Relaxed point defects in CuZn2GaTe4 (I-42m)

Each is one defect in a periodic cell, named by the atoms that it adds and removes. Nearby atoms may have rearranged, and its site needn't be the most stable one. Unless it was free, the lattice is the bulk crystal's, which may come from another functional.

One Te vacancy (Cu6Ga6Te23Zn12, charge +2), relaxed in r2SCAN:
47
Lattice="3.037 -9.1111 -6.0565 3.037 9.1111 -6.0565 9.1111 -3.037 6.0565" pbc="T T T"
Zn 6.07 -3.044 -9.164
Zn 9.455 -0.382 -8.701
Zn 5.713 3.343 -8.732
Te 4.495 -4.498 -7.574
Te 7.544 -1.586 -7.52
Te 4.48 1.471 -7.528
Ga 6.447 -5.716 -6.432
Cu 3.055 -2.986 -6.063
Cu 9.104 -3.045 -6.064
Ga 6.091 0.031 -6.011
Ga 12.152 -0.016 -6.01
Cu 9.115 3.036 -6.039
Ga 6.068 6.068 -6.018
Te 13.647 -4.546 -4.555
Te 4.523 -1.522 -4.573
Te 10.578 -1.546 -4.575
Te 7.655 1.551 -4.57
Te 4.529 4.502 -4.58
Te 7.641 -4.515 -4.502
Zn 12.088 -3.053 -3.061
Zn 3 0.019 -3.078
Zn 6.126 3.046 -3.06
Zn 9.164 -6.128 -3.035
Zn 6.031 -2.989 -3.029
Zn 9.113 -0.001 -3.015
Te 10.648 -10.614 -1.499
Te 7.587 -7.544 -1.452
Te 4.603 -4.573 -1.462
Te 10.643 -4.59 -1.492
Te 1.538 -1.496 -1.495
Te 7.564 -1.495 -1.498
Te 4.624 1.455 -1.528
Te 10.666 1.492 -1.502
Te 7.564 4.594 -1.498
Cu 11.807 5.736 -0.336
Ga 9.092 -3.049 -0.007
Cu 6.124 0.01 -0.011
Cu 12.146 0 -0.019
Ga 9.103 3.024 -0.032
Te 10.683 -7.539 1.455
Te 7.563 -4.583 1.492
Te 4.609 -1.47 1.452
Te 10.65 -1.488 1.451
Te 7.582 1.479 1.471
Zn 9.114 -6.058 3.023
Zn 6.087 -3.035 3.017
Zn 9.123 -0.033 2.983

One Te vacancy (Cu6Ga6Te23Zn12, charge -2), relaxed in r2SCAN:
47
Lattice="3.037 -9.1111 -6.0565 3.037 9.1111 -6.0565 9.1111 -3.037 6.0565" pbc="T T T"
Zn 6.092 -3.052 -9.038
Zn 6.636 2.479 -8.997
Te 7.649 -1.477 -7.585
Te 4.591 -4.539 -7.523
Te 4.552 1.548 -7.507
Cu 9.068 -3.052 -6.063
Cu 3.048 3.07 -6.054
Cu 3.042 -3.121 -6.04
Ga 6.057 -0.062 -6.042
Ga 5.654 -6.611 -5.737
Te 7.549 -4.608 -4.656
Te 13.695 -4.519 -4.553
Te 4.539 -1.601 -4.555
Te 10.613 -1.561 -4.576
Te 7.664 1.533 -4.61
Te 4.565 4.564 -4.585
Zn 9.081 -5.981 -3.065
Zn 6.171 -3.094 -3.051
Zn 6.097 2.999 -3.059
Zn 5.36 -8.347 -3
Zn 12.154 -3.017 -2.979
Zn 9.113 -0.011 -3.027
Zn 3.165 0.061 -3.049
Te 10.65 -10.575 -1.563
Te 7.589 -7.552 -1.526
Te 4.609 -4.553 -1.475
Te 10.686 -4.606 -1.455
Te 1.558 -1.477 -1.542
Te 7.573 -1.489 -1.463
Te 4.635 1.526 -1.512
Te 10.685 1.514 -1.518
Te 7.575 4.625 -1.538
Cu 11.84 5.797 -0.355
Ga 9.137 -9.061 0.022
Cu 6.143 -6.045 -0.012
Ga 3.111 -2.975 0.028
Ga 9.146 -3.027 -0.004
Cu 6.03 -0.01 0.009
Ga 9.109 3.068 -0.042
Te 7.558 1.53 1.445
Te 7.604 -4.556 1.516
Te 10.681 -1.47 1.492
Te 10.848 -7.767 1.566
Te 4.401 -1.278 1.561
Zn 6.004 -2.908 2.943
Zn 9.242 -6.138 2.959
Zn 9.179 0.134 3.006

One Te vacancy (Cu6Ga6Te23Zn12, charge +1, atomic moments summing to 0.5 μB), relaxed in r2SCAN:
47
Lattice="3.037 -9.1111 -6.0565 3.037 9.1111 -6.0565 9.1111 -3.037 6.0565" pbc="T T T"
Zn 6.056 -3.091 -9.12
Zn 9.437 -0.326 -8.754
Zn 5.744 3.355 -8.738
Te 4.541 -4.538 -7.545
Te 7.564 -1.57 -7.547
Te 4.495 1.484 -7.535
Cu 3.089 -3.006 -6.106
Cu 9.108 -3.038 -6.078
Ga 5.975 -6.203 -5.972
Ga 6.102 0.022 -6.014
Ga 12.157 -0.007 -6.024
Cu 9.122 3.036 -6.044
Ga 6.071 6.074 -6.036
Te 13.674 -4.552 -4.558
Te 7.614 -4.544 -4.603
Te 4.541 -1.539 -4.583
Te 10.586 -1.544 -4.581
Te 7.644 1.567 -4.562
Te 4.536 4.516 -4.585
Zn 9.138 -6.036 -3.087
Zn 12.106 -3.058 -3.067
Zn 6.127 -3.016 -3.08
Zn 3.084 0.044 -3.062
Zn 9.116 0.007 -3.022
Zn 6.082 3.045 -3.022
Te 10.656 -10.595 -1.523
Te 7.608 -7.522 -1.476
Te 4.633 -4.55 -1.479
Te 10.66 -4.584 -1.494
Te 1.549 -1.479 -1.515
Te 7.576 -1.485 -1.498
Te 4.595 1.504 -1.506
Te 10.672 1.502 -1.505
Te 7.574 4.602 -1.507
Cu 11.818 5.758 -0.344
Cu 6.103 0.038 -0.058
Ga 9.128 -3.021 -0.017
Cu 12.147 0.001 -0.013
Ga 9.102 3.034 -0.03
Te 10.699 -7.53 1.444
Te 4.619 -1.46 1.434
Te 7.582 -4.568 1.475
Te 10.659 -1.478 1.479
Te 7.564 1.497 1.456
Zn 9.123 -6.053 3.016
Zn 6.091 -3.031 3.01
Zn 9.143 0.054 2.995

One Te vacancy (Cu6Ga6Te23Zn12, charge -1, atomic moments summing to 0.7 μB), relaxed in r2SCAN:
47
Lattice="3.037 -9.1111 -6.0565 3.037 9.1111 -6.0565 9.1111 -3.037 6.0565" pbc="T T T"
Zn 6.119 -3.073 -9.012
Te 7.651 -1.409 -7.642
Te 4.593 1.553 -7.564
Te 4.599 -4.583 -7.467
Cu 9.096 -2.972 -6.126
Ga 6.062 -0.042 -6.051
Cu 3.068 3.044 -6.078
Cu 3.049 -3.108 -6.041
Ga 5.858 -6.391 -5.698
Te 7.616 -4.514 -4.629
Te 4.54 -1.58 -4.554
Te 10.612 -1.541 -4.582
Te 7.624 1.541 -4.574
Te 4.548 4.534 -4.579
Te 13.679 -4.569 -4.521
Zn 5.418 -8.323 -3.175
Zn 3.532 -6.532 -3.091
Zn 9.109 -5.995 -3.045
Zn 6.142 -3.063 -3.016
Zn 12.153 -3.018 -2.997
Zn 3.117 0.035 -3.026
Zn 9.1 -0.009 -3.025
Zn 6.059 3.013 -3.012
Te 10.647 -10.616 -1.551
Te 7.56 -7.535 -1.543
Te 4.61 -4.593 -1.496
Te 10.697 -4.597 -1.452
Te 1.54 -1.509 -1.526
Te 10.674 1.492 -1.509
Te 7.571 4.608 -1.52
Te 7.573 -1.486 -1.445
Te 4.584 1.502 -1.441
Cu 11.815 5.747 -0.326
Ga 9.13 -9.073 -0.009
Cu 6.116 -6.061 0.004
Ga 3.095 -3.013 0.025
Ga 9.142 -3.037 0.009
Cu 6.035 -0.03 0.034
Ga 9.099 3.036 -0.024
Te 10.833 -7.751 1.537
Te 7.596 -4.575 1.514
Te 10.696 -1.479 1.486
Te 7.563 1.5 1.481
Te 4.391 -1.314 1.555
Zn 5.999 -2.939 2.946
Zn 9.217 -6.152 2.976
Zn 9.182 0.076 3.03

One Zn vacancy (Cu6Ga6Te24Zn11, charge -2), relaxed in r2SCAN:
47
Lattice="3.037 -9.1111 -6.0565 3.037 9.1111 -6.0565 9.1111 -3.037 6.0565" pbc="T T T"
Zn 6.078 -3.049 -9.077
Te 4.638 1.598 -7.631
Te 4.535 -4.537 -7.525
Te 7.609 -1.54 -7.541
Cu 9.11 -3.027 -6.052
Ga 5.988 0.016 -6.097
Cu 3.093 2.977 -6.111
Cu 3.097 -9.065 -6.001
Ga 6.039 -6.159 -6.014
Te 7.605 -4.528 -4.582
Te 13.697 -4.512 -4.552
Te 4.533 -1.581 -4.562
Te 10.617 -1.541 -4.571
Te 7.616 1.534 -4.599
Te 4.535 4.537 -4.591
Te 4.456 -7.508 -4.48
Zn 6 -9.071 -3.105
Zn 6.088 3.04 -3.062
Zn 9.089 -6.061 -3.029
Zn 3.047 -0.027 -3.033
Zn 9.112 0.006 -3.044
Zn 6.025 -3.113 -2.947
Zn 12.181 -2.983 -2.944
Te 4.458 -4.665 -1.587
Te 10.651 -10.639 -1.462
Te 7.53 -7.559 -1.511
Te 10.662 -4.594 -1.479
Te 1.489 -1.481 -1.473
Te 7.572 -1.501 -1.496
Te 4.602 1.493 -1.509
Te 10.675 1.493 -1.499
Te 7.572 4.578 -1.484
Cu 6.022 -6.015 -0.057
Ga 3.112 -3.074 -0.063
Ga 9.126 -9.011 0.034
Ga 9.112 -3.048 0.003
Cu 6.08 -0.005 0
Ga 9.144 3.036 0.003
Cu 12.085 -6.126 0.059
Te 7.549 -4.585 1.484
Te 4.575 -1.484 1.492
Te 10.674 -1.494 1.475
Te 7.574 1.494 1.49
Te 10.707 -7.666 1.578
Zn 9.181 -6.091 2.955
Zn 6.087 -3.014 3.032
Zn 9.127 -0.012 3.041

One Ga vacancy (Cu6Ga5Te24Zn12, charge -3), relaxed in r2SCAN:
47
Lattice="3.037 -9.1111 -6.0565 3.037 9.1111 -6.0565 9.1111 -3.037 6.0565" pbc="T T T"
Cu 6.061 -0.003 -12.066
Zn 6.233 -2.986 -9.045
Zn 9.047 -0.136 -9.025
Zn 5.935 2.983 -9.02
Te 4.55 -4.507 -7.558
Te 7.538 -1.47 -7.457
Te 4.603 1.463 -7.458
Ga 6.062 -6.1 -6.059
Cu 9.056 -3.005 -6.113
Cu 3.083 2.989 -6.111
Ga 6.089 6.025 -6.057
Cu 3.078 -2.991 -6.015
Ga 12.109 0.007 -6.042
Cu 9.072 2.984 -5.981
Te 4.611 -1.466 -4.666
Te 7.533 1.451 -4.658
Te 7.594 -4.525 -4.571
Te 10.561 -1.538 -4.577
Te 4.546 4.494 -4.571
Te 4.525 -7.615 -4.532
Te 13.681 -4.527 -4.517
Zn 5.925 -2.994 -3.086
Zn 3.101 -0.141 -3.09
Zn 9.055 0.123 -3.095
Zn 6.206 2.971 -3.093
Zn 9.095 -6.058 -3.026
Zn 12.189 -2.875 -2.979
Zn 12.157 3.027 -3.019
Zn 9.105 6.07 -3.03
Te 10.653 -10.652 -1.479
Te 7.546 -7.574 -1.505
Te 4.579 -4.626 -1.492
Te 10.672 -4.563 -1.508
Te 1.485 -1.495 -1.456
Te 7.573 -1.504 -1.53
Te 4.576 1.493 -1.521
Te 10.667 1.48 -1.473
Te 7.562 4.589 -1.47
Ga 9.112 -3.025 -0.017
Cu 6.091 0.002 -0.038
Ga 9.152 3.069 -0.014
Te 10.656 -7.551 1.46
Te 7.568 -4.587 1.486
Te 4.596 -1.489 1.465
Te 10.672 -1.508 1.497
Te 7.576 1.502 1.475
Zn 9.138 -0.001 3.029

One Ga vacancy (Cu6Ga5Te24Zn12, charge -2, atomic moments summing to 0.7 μB), relaxed in r2SCAN:
47
Lattice="3.037 -9.1111 -6.0565 3.037 9.1111 -6.0565 9.1111 -3.037 6.0565" pbc="T T T"
Cu 6.067 -0.002 -12.078
Zn 6.196 -3.004 -9.041
Zn 9.063 -0.106 -9.045
Zn 5.975 2.997 -9.035
Te 4.542 -4.511 -7.552
Te 7.549 -1.471 -7.482
Te 4.59 1.479 -7.486
Ga 6.075 -6.097 -6.067
Cu 9.064 -3.006 -6.097
Cu 3.073 2.995 -6.089
Ga 6.087 6.036 -6.054
Cu 3.077 -2.994 -6.005
Ga 12.117 0.007 -6.043
Cu 9.075 2.989 -5.992
Te 4.613 -1.458 -4.681
Te 7.541 1.46 -4.666
Te 7.593 -4.519 -4.571
Te 10.561 -1.533 -4.569
Te 4.553 4.495 -4.563
Te 4.53 -7.614 -4.545
Te 13.691 -4.526 -4.527
Zn 5.924 -2.984 -3.087
Zn 3.107 -0.145 -3.088
Zn 9.038 0.116 -3.079
Zn 6.201 2.961 -3.081
Zn 9.096 -6.06 -3.025
Zn 12.174 -2.927 -2.979
Te 10.655 -10.652 -1.479
Te 7.548 -7.569 -1.504
Te 4.585 -4.613 -1.491
Te 10.663 -4.575 -1.496
Te 1.489 -1.494 -1.461
Te 7.567 -1.507 -1.527
Te 4.578 1.486 -1.525
Te 10.667 1.478 -1.476
Te 7.56 4.594 -1.477
Ga 9.106 -3.027 -0.009
Cu 6.085 -0.002 -0.039
Ga 9.136 3.058 0.014
Te 10.657 -7.55 1.468
Te 7.563 -4.59 1.487
Te 4.598 -1.488 1.467
Te 10.672 -1.513 1.499
Te 7.566 1.49 1.481
Zn 9.122 -6.077 3.037
Zn 6.073 -3.034 3.025
Zn 9.135 -0.001 3.035

One interstitial Te atom (Cu6Ga6Te25Zn12, charge -2), loosely relaxed in r2SCAN:
49
Lattice="3.037 -9.1111 -6.0565 3.037 9.1111 -6.0565 9.1111 -3.037 6.0565" pbc="T T T"
Zn 6.137 -2.607 -9.479
Zn 9.16 -0.197 -8.925
Te 7.558 -1.68 -7.458
Te 4.559 1.599 -7.516
Te 4.326 -4.98 -6.68
Ga 6.086 0.023 -6.066
Ga 6.058 5.985 -6.107
Cu 9.241 -3.054 -6.044
Cu 9.104 3.034 -6.047
Ga 6.379 -6.102 -5.815
Cu 3.012 -2.955 -5.815
Te 13.932 -3.892 -4.857
Te 10.635 -1.496 -4.553
Te 7.597 1.584 -4.557
Te 4.493 4.548 -4.583
Te 4.529 -1.423 -4.511
Te 4.805 -7.687 -4.396
Te 7.814 -4.453 -4.434
Te 12.999 -6.9 -3.276
Zn 3.109 -6.12 -3.086
Zn 6.074 -3.025 -3.098
Zn 12.265 -3.008 -3.075
Zn 2.878 0.089 -3.108
Zn 9.164 -6.217 -3.004
Zn 9.116 0.047 -3.031
Zn 6.092 3.127 -2.99
Zn 9.116 6.046 -2.989
Zn 12.012 3.034 -2.934
Te 10.696 -10.538 -1.647
Te 7.569 -1.534 -1.551
Te 4.476 1.523 -1.633
Te 10.784 -4.681 -1.54
Te 4.626 -4.596 -1.545
Te 1.514 -1.494 -1.527
Te 7.568 -7.611 -1.419
Te 10.577 1.493 -1.421
Te 7.661 4.534 -1.421
Cu 5.718 -0.274 -0.313
Cu 0.371 0.409 -0.239
Ga 9.137 -3.163 -0.144
Ga 9.189 -9.091 0.023
Cu 12.12 0.004 -0.009
Ga 9.185 3.026 0.38
Te 6.952 1.389 1.109
Te 10.528 -1.514 1.346
Te 7.561 -4.582 1.467
Te 4.525 -1.625 1.466
Te 10.573 -7.528 1.64
Zn 8.646 -0.007 2.459

One interstitial Te atom (Cu6Ga6Te25Zn12, charge -1, atomic moments summing to 0.6 μB), loosely relaxed in r2SCAN:
49
Lattice="3.037 -9.1111 -6.0565 3.037 9.1111 -6.0565 9.1111 -3.037 6.0565" pbc="T T T"
Zn 6.24 -2.621 -9.469
Zn 9.158 -0.139 -8.955
Te 7.601 -1.643 -7.466
Te 4.546 1.57 -7.519
Te 4.217 -5.019 -6.651
Ga 6.092 0.02 -6.066
Cu 9.1 3.036 -6.05
Cu 9.229 -3.073 -6.046
Ga 6.345 -6.134 -5.859
Cu 2.957 -2.963 -5.771
Te 13.867 -4.018 -4.862
Te 10.62 -1.517 -4.556
Te 7.609 1.575 -4.56
Te 4.55 4.563 -4.617
Te 7.773 -4.477 -4.471
Te 4.54 -1.451 -4.528
Te 4.706 -7.684 -4.426
Te 13.127 -6.928 -3.134
Zn 6.084 -3.026 -3.093
Zn 12.242 -3.019 -3.072
Zn 2.912 0.072 -3.114
Zn 9.149 -6.164 -2.985
Zn 3.07 -6.107 -3.044
Zn 9.117 0.038 -3.028
Zn 6.105 3.118 -3.007
Zn 9.096 6.062 -3.028
Zn 12.001 3.065 -2.937
Te 10.654 -10.557 -1.644
Te 4.63 -4.592 -1.551
Te 4.493 1.526 -1.636
Te 10.772 -4.666 -1.522
Te 1.509 -1.482 -1.545
Te 7.572 -1.526 -1.546
Te 7.654 4.542 -1.451
Te 7.562 -7.588 -1.434
Te 10.596 1.494 -1.418
Cu 5.799 -0.187 -0.271
Cu 0.28 0.342 -0.234
Ga 3.049 -3.084 -0.083
Ga 9.129 -3.145 -0.131
Ga 9.148 -9.101 0.013
Cu 12.148 0.015 -0.006
Ga 9.169 3.008 0.3
Te 7.066 1.447 1.166
Te 10.567 -1.513 1.344
Te 4.533 -1.562 1.448
Te 7.552 -4.572 1.461
Te 10.53 -7.552 1.654
Zn 8.72 -0.034 2.501

One interstitial Ga atom (Cu6Ga7Te24Zn12, charge +3), relaxed in r2SCAN:
49
Lattice="3.037 -9.1111 -6.0565 3.037 9.1111 -6.0565 9.1111 -3.037 6.0565" pbc="T T T"
Zn 6.074 -3.022 -9.104
Zn 6.059 2.989 -9.043
Te 7.572 -1.504 -7.579
Te 4.632 -4.549 -7.509
Te 4.404 1.6 -7.521
Cu 9.053 -2.963 -6.095
Ga 6.027 0.049 -6.126
Cu 9.114 2.992 -6.068
Ga 6.071 6.062 -6.055
Cu 3.039 -9.069 -6.033
Ga 6.108 -6.132 -6.002
Cu 3.094 -3.108 -6.05
Ga 12.149 -0.004 -6.049
Te 7.662 -4.516 -4.587
Te 10.595 -1.556 -4.608
Te 4.524 -1.531 -4.606
Te 7.541 1.579 -4.618
Te 4.426 4.527 -4.634
Te 4.531 -7.634 -4.541
Te 13.716 -4.459 -4.55
Zn 5.889 -3.214 -3.193
Zn 9.087 0.028 -3.24
Zn 6.087 -9.155 -3.077
Zn 6.014 3.089 -3.096
Zn 12.138 -2.998 -3.049
Zn 8.921 -5.952 -2.835
Zn 3.318 -0.143 -2.784
Te 7.685 -1.609 -1.553
Te 10.554 1.656 -1.616
Te 7.465 4.677 -1.552
Te 10.621 -10.687 -1.461
Te 7.53 -7.627 -1.476
Te 10.762 -4.667 -1.509
Te 4.572 -4.615 -1.463
Te 1.494 -1.45 -1.453
Te 4.732 1.515 -1.413
Ga 9.149 -3.276 0.005
Cu 6.305 -0.032 0.023
Ga 9.176 0 0.008
Cu 11.824 0.025 -0.013
Ga 9.075 3.301 -0.036
Te 4.632 -1.487 1.437
Te 10.717 -7.62 1.466
Te 7.52 -4.651 1.511
Te 10.608 -1.63 1.607
Te 7.685 1.582 1.562
Zn 9.356 -5.943 2.851
Zn 6.063 -3.011 3.01
Zn 9.135 -0.017 3.254

One interstitial Ga atom (Cu6Ga7Te24Zn12, charge +2, atomic moments summing to 0.7 μB), relaxed in r2SCAN:
49
Lattice="3.037 -9.1111 -6.0565 3.037 9.1111 -6.0565 9.1111 -3.037 6.0565" pbc="T T T"
Zn 6.079 -3.02 -9.101
Zn 6.058 2.993 -9.056
Te 7.587 -1.511 -7.57
Te 4.608 -4.538 -7.525
Te 4.437 1.583 -7.519
Cu 3.072 -3.086 -6.072
Cu 9.065 -2.985 -6.086
Ga 6.042 0.032 -6.101
Ga 12.148 -0.003 -6.055
Cu 9.104 3.011 -6.058
Cu 3.041 -9.084 -6.043
Ga 6.094 -6.126 -6.027
Ga 6.085 6.054 -6.044
Te 4.528 -7.633 -4.55
Te 7.64 -4.528 -4.597
Te 13.714 -4.472 -4.553
Te 10.593 -1.552 -4.602
Te 4.521 -1.549 -4.607
Te 7.557 1.579 -4.6
Te 4.458 4.526 -4.611
Zn 5.943 -3.174 -3.156
Zn 9.087 0.024 -3.179
Zn 6.088 -9.142 -3.067
Zn 6.017 3.067 -3.064
Zn 12.142 -3.001 -3.045
Zn 8.956 -5.982 -2.886
Zn 3.245 -0.129 -2.845
Te 7.602 -1.621 -1.59
Te 10.626 1.658 -1.628
Te 10.636 -10.677 -1.473
Te 7.529 -7.608 -1.47
Te 4.568 -4.616 -1.478
Te 10.723 -4.632 -1.511
Te 7.487 4.651 -1.536
Te 1.505 -1.475 -1.442
Te 4.692 1.489 -1.425
Ga 9.141 -3.203 0.002
Cu 6.276 -0.029 0.017
Ga 9.171 0.004 0.013
Cu 11.902 0.027 -0.007
Ga 9.085 3.239 -0.024
Te 10.708 -7.605 1.463
Te 7.538 -4.625 1.498
Te 4.628 -1.487 1.453
Te 10.675 -1.633 1.625
Te 7.597 1.606 1.584
Zn 9.312 -5.955 2.884
Zn 6.069 -3.022 3.017
Zn 9.13 0 3.181

Te in place of one Cu atom (Cu5Ga6Te25Zn12, charge +3), loosely relaxed in r2SCAN:
48
Lattice="3.037 -9.1111 -6.0565 3.037 9.1111 -6.0565 9.1111 -3.037 6.0565" pbc="T T T"
Te 6.072 -0.01 -12.102
Zn 6.179 -3.108 -9.022
Zn 9.199 -0.091 -8.985
Zn 5.964 3.119 -8.999
Te 4.522 -4.503 -7.523
Te 7.621 -1.545 -7.525
Te 4.525 1.54 -7.525
Ga 6.185 -5.989 -6.152
Cu 3.04 -3 -6.06
Cu 9.104 -3.039 -6.053
Ga 6.087 0.009 -6.045
Ga 12.04 0.077 -5.964
Cu 9.095 3.032 -6.032
Ga 6.162 5.962 -5.946
Te 4.543 -1.553 -4.588
Te 10.565 -1.557 -4.566
Te 7.627 1.543 -4.574
Te 4.516 4.483 -4.57
Te 7.633 -4.503 -4.545
Te 4.716 -7.426 -4.39
Te 13.464 -4.751 -4.379
Zn 3.127 0.079 -3.115
Zn 6.087 3.009 -3.05
Zn 12.057 2.963 -3.107
Zn 9.034 5.994 -3.101
Zn 9.118 -6.058 -3.028
Zn 6.073 -3.011 -3.021
Zn 9.081 -0.007 -3.034
Zn 12.052 -2.944 -2.938
Te 10.436 -10.407 -1.691
Te 1.726 -1.724 -1.664
Te 7.55 -7.521 -1.48
Te 4.611 -4.596 -1.491
Te 10.639 -4.581 -1.468
Te 7.561 -1.485 -1.49
Te 10.663 1.449 -1.503
Te 4.616 1.478 -1.489
Te 7.521 4.594 -1.504
Ga 9.022 2.948 -0.145
Ga 9.09 -3.029 -0.014
Cu 6.088 -0.01 -0.012
Cu 12.142 -0.013 -0.003
Te 10.671 -7.549 1.453
Te 7.558 -4.578 1.476
Te 4.589 -1.469 1.47
Te 10.658 -1.5 1.468
Te 7.541 1.496 1.472
Zn 9.222 0.095 2.926

Te in place of one Cu atom (Cu5Ga6Te25Zn12, charge +1), loosely relaxed in r2SCAN:
48
Lattice="3.037 -9.1111 -6.0565 3.037 9.1111 -6.0565 9.1111 -3.037 6.0565" pbc="T T T"
Zn 6.001 -3.041 -9.095
Zn 9.18 -0.107 -8.99
Zn 5.94 3.072 -8.976
Te 7.598 -1.581 -7.562
Te 4.516 -4.524 -7.511
Te 4.482 1.491 -7.526
Ga 6.197 -5.955 -6.083
Cu 9.126 -2.997 -6.069
Ga 6.114 0 -6.079
Cu 3.029 -3.035 -6.035
Cu 9.075 3.014 -6.005
Ga 12.014 0.05 -5.946
Ga 6.111 5.911 -5.94
Te 4.579 -1.552 -4.62
Te 13.602 -4.587 -4.525
Te 7.693 -4.462 -4.535
Te 10.564 -1.567 -4.514
Te 7.606 1.527 -4.538
Te 4.47 4.465 -4.524
Te 4.762 -7.384 -4.356
Zn 3.147 0.047 -3.126
Zn 9.012 5.997 -3.058
Zn 9.115 -6.087 -3.018
Zn 12.106 -3.117 -3.003
Zn 6.067 -3.038 -3.026
Zn 9.078 -0.019 -2.987
Zn 12.041 2.93 -3.043
Zn 6.068 3.016 -3.004
Te 10.347 -10.359 -1.715
Te 1.804 -1.812 -1.725
Te 7.519 -7.532 -1.456
Te 4.601 -4.636 -1.475
Te 7.532 -1.511 -1.462
Te 4.59 1.478 -1.466
Te 7.53 4.575 -1.469
Te 10.619 -4.609 -1.439
Te 10.61 1.463 -1.435
Te 0.553 0.514 -0.572
Ga 9.071 -3.063 0.01
Cu 6.05 -0.033 0.004
Cu 12.124 -0.042 0.008
Ga 9.067 3.042 0.034
Te 7.506 1.492 1.446
Te 10.64 -7.584 1.479
Te 7.537 -4.601 1.521
Te 4.548 -1.516 1.461
Te 10.626 -1.519 1.493
Zn 9.152 0.103 2.943

Te in place of one Cu atom (Cu5Ga6Te25Zn12, charge +2, atomic moments summing to 0.6 μB), loosely relaxed in r2SCAN:
48
Lattice="3.037 -9.1111 -6.0565 3.037 9.1111 -6.0565 9.1111 -3.037 6.0565" pbc="T T T"
Zn 6.215 -3.11 -8.979
Te 4.555 -4.507 -7.501
Te 7.663 -1.512 -7.531
Te 4.558 1.572 -7.526
Ga 6.137 -6.042 -6.064
Cu 3.054 -2.995 -6.055
Cu 9.114 -3.022 -6.052
Ga 6.111 0.021 -6.055
Cu 3.041 3.032 -6.056
Ga 12.026 0.125 -5.974
Cu 9.121 3.056 -6.004
Ga 6.193 5.947 -5.985
Te 7.643 -4.496 -4.557
Te 4.57 -1.533 -4.593
Te 10.575 -1.529 -4.558
Te 7.636 1.561 -4.551
Te 4.534 4.499 -4.568
Te 4.611 -7.538 -4.523
Te 13.435 -4.776 -4.286
Zn 3.169 0.113 -3.115
Zn 12.126 2.966 -3.082
Zn 9.038 6.048 -3.075
Zn 6.106 -9.113 -3.017
Zn 3.024 -6.046 -3.022
Zn 9.114 -6.042 -3.02
Zn 6.093 -3.016 -3.019
Zn 9.094 0.01 -3.009
Zn 6.096 3.038 -3.019
Zn 12.05 -2.906 -2.901
Te 10.407 -10.342 -1.686
Te 1.818 -1.742 -1.707
Te 7.521 -7.493 -1.493
Te 4.646 -4.624 -1.503
Te 7.568 -1.481 -1.474
Te 4.627 1.508 -1.467
Te 10.669 1.482 -1.477
Te 7.555 4.604 -1.474
Te 10.637 -4.566 -1.45
Te 11.756 5.688 -0.343
Ga 9.013 2.943 -0.058
Ga 9.083 -3.031 0.015
Cu 6.064 -0.032 -0.006
Te 10.683 -7.557 1.452
Te 7.572 -4.567 1.529
Te 4.568 -1.486 1.468
Te 10.661 -1.487 1.48
Te 7.504 1.466 1.488
Zn 9.226 0.117 2.95

Te in place of one Ga atom (Cu6Ga5Te25Zn12, charge +1), relaxed in r2SCAN:
48
Lattice="3.037 -9.1111 -6.0565 3.037 9.1111 -6.0565 9.1111 -3.037 6.0565" pbc="T T T"
Zn 6.046 -3.096 -9.138
Te 7.826 -1.753 -7.717
Te 4.336 1.757 -7.711
Te 4.527 -4.533 -7.544
Ga 6.065 -6.086 -6.059
Te 6.071 -0.025 -6.08
Ga 12.126 -0.018 -6.079
Cu 9.157 -3.108 -6.047
Cu 15.159 -3.032 -6.026
Te 4.52 -7.626 -4.561
Te 7.621 -4.548 -4.576
Te 10.559 -1.542 -4.6
Te 4.545 4.503 -4.591
Te 13.691 -4.522 -4.547
Te 4.329 -1.753 -4.387
Te 7.789 1.714 -4.426
Zn 6.141 -9.093 -3.097
Zn 3.064 -6.013 -3.088
Zn 12.087 -3.046 -3.077
Zn 9.116 -6.086 -3.038
Zn 6.109 -3.11 -2.974
Zn 2.965 0.012 -2.964
Zn 9.161 -0.026 -2.974
Zn 6.046 3.08 -2.972
Te 10.658 -10.662 -1.481
Te 7.562 -7.565 -1.498
Te 4.576 -4.613 -1.455
Te 10.651 -4.579 -1.501
Te 7.571 -1.494 -1.494
Te 4.579 1.485 -1.492
Te 10.656 1.519 -1.469
Te 7.611 4.567 -1.479
Te 1.453 -1.497 -1.437
Cu 12.094 -6.114 -0.032
Cu 6.145 -6.036 0.002
Ga 3.046 -3.031 0.008
Ga 9.13 -3.026 -0.006
Cu 6.094 0.01 -0.025
Cu 12.093 0.038 0.031
Ga 9.119 3.03 0.031
Te 10.611 -7.565 1.463
Te 7.599 -4.556 1.5
Te 4.631 -1.496 1.455
Te 10.654 -1.487 1.5
Te 7.561 1.48 1.486
Zn 9.119 -6.066 3.036
Zn 6.089 -3.028 3.028
Zn 9.1 0.001 3.034

Cu in place of one Te atom (Cu7Ga6Te23Zn12, charge -1), relaxed in r2SCAN:
48
Lattice="3.037 -9.1111 -6.0565 3.037 9.1111 -6.0565 9.1111 -3.037 6.0565" pbc="T T T"
Zn 6.112 -2.973 -9.102
Zn 8.543 0.477 -8.907
Zn 6.52 2.462 -8.908
Te 4.545 -4.444 -7.637
Te 7.616 -1.546 -7.466
Te 4.523 1.516 -7.435
Ga 5.778 -6.37 -6.172
Cu 9.086 -3.099 -5.998
Ga 6.04 -0.069 -5.963
Ga 12.157 0.033 -5.989
Cu 3.039 3.088 -6.023
Cu 4.47 -7.668 -4.775
Te 7.506 -4.666 -4.675
Te 13.75 -4.423 -4.574
Te 7.67 1.53 -4.585
Te 4.566 4.58 -4.578
Te 4.502 -1.631 -4.539
Te 10.6 -1.575 -4.535
Zn 9.058 -6.042 -3.083
Zn 6.13 -3.134 -3.059
Zn 3.122 0.046 -3.072
Zn 6.138 3.057 -3.076
Zn 12.156 -3.03 -2.96
Zn 9.107 -0.011 -2.997
Te 4.66 1.528 -1.589
Te 10.661 -10.535 -1.541
Te 7.576 -7.558 -1.484
Te 4.605 -4.6 -1.466
Te 10.647 -4.627 -1.476
Te 1.573 -1.46 -1.515
Te 7.537 -1.512 -1.477
Te 10.692 1.523 -1.504
Te 7.592 4.643 -1.514
Cu 12.111 -6.168 0.023
Cu 6.142 -6.045 0.022
Ga 3.114 -2.985 0.03
Ga 9.119 -3.038 -0.01
Cu 6.018 -0.003 -0.003
Ga 9.156 3.106 -0.033
Te 7.56 1.55 1.405
Te 7.597 -4.55 1.541
Te 10.653 -1.473 1.481
Te 10.834 -7.768 1.589
Te 4.413 -1.278 1.568
Zn 9.24 -6.119 2.984
Zn 6.024 -2.897 2.98
Zn 9.136 0.128 2.962
Cu 9.004 -3.095 5.815
